Relaxed point defects in ScHf5N6 (C2/m)

Each is one defect in a periodic cell, named by the atoms that it adds and removes. Nearby atoms may have rearranged, and its site needn't be the most stable one. Unless it was free, the lattice is the bulk crystal's, which may come from another functional.

One interstitial H atom (HHf30N36Sc6), relaxed in LDA with the lattice free:
73
Lattice="0.0026 -9.4625 -0.0032 -8.2069 -4.729 -0.0018 0.9095 4.7276 -10.3067" pbc="T T T"
Hf -4.55 1.565 -10.304
Hf -1.848 3.116 -10.304
H -2.743 1.566 -9.673
N -6.382 -7.903 -9.027
N -3.719 -6.217 -8.983
N -0.921 -4.76 -9.04
N -6.391 -4.746 -9.032
N -3.66 -3.17 -9.015
N -6.394 -1.595 -9.017
N -0.925 -1.588 -9.023
N -3.708 -0.114 -8.998
N -0.81 1.556 -8.979
Hf -2.746 1.546 -7.762
Hf -5.488 -6.302 -7.731
Hf -0.004 -6.305 -7.729
Hf -2.744 -4.738 -7.73
Hf -5.479 -3.186 -7.732
Hf -0.006 -3.188 -7.733
Hf -2.743 -1.587 -7.728
Hf -5.489 -0.018 -7.728
Hf -0.003 -0.022 -7.728
N -4.558 -7.903 -6.461
N -1.834 -6.333 -6.459
N -7.3 -3.173 -6.451
N -4.567 -1.591 -6.452
N -7.307 -9.478 -6.435
N -7.302 -6.322 -6.447
N -4.57 -4.747 -6.438
N -1.829 -3.173 -6.446
N -1.842 -0.009 -6.447
Hf -6.394 -7.901 -5.157
Hf -3.651 -6.331 -5.165
Sc -6.392 -4.745 -5.158
Sc -0.915 -4.747 -5.165
Hf -3.659 -3.169 -5.159
Hf -6.394 -1.597 -5.156
Hf -0.917 -1.597 -5.16
Sc -3.654 -0.014 -5.162
Hf -0.921 1.56 -5.153
N -5.473 -9.479 -3.89
N -2.746 -7.905 -3.87
N -5.482 -6.322 -3.876
N -0.008 -6.324 -3.867
N -2.739 -4.751 -3.883
N -5.483 -3.172 -3.87
N -0.006 -3.174 -3.869
N -2.744 -1.59 -3.868
N -0.004 -0.019 -3.879
Hf -4.568 -11.032 -2.597
Hf -7.301 -9.475 -2.586
Hf -4.568 -7.917 -2.587
Hf -7.302 -6.307 -2.587
Hf -1.829 -6.312 -2.583
Hf -4.571 -4.756 -2.596
Hf -7.304 -3.189 -2.584
Hf -1.823 -3.189 -2.596
Hf -1.832 -0.012 -2.582
N -3.653 -3.172 -1.419
N -6.385 -11.061 -1.297
N -3.65 -9.485 -1.284
N -6.387 -7.903 -1.306
N -0.915 -7.903 -1.301
N -3.648 -6.32 -1.297
N -6.386 -4.739 -1.278
N -0.928 -4.748 -1.283
N -0.93 -1.595 -1.293
Sc -5.48 -9.467 -0.011
Hf -8.203 -7.899 -0.013
Hf -2.743 -7.9 -0.006
Hf -5.482 -6.334 -0.014
Hf -0.008 -6.329 -0.005
Sc -2.748 -4.737 -0.003
Sc -0.009 -0.014 -0.004
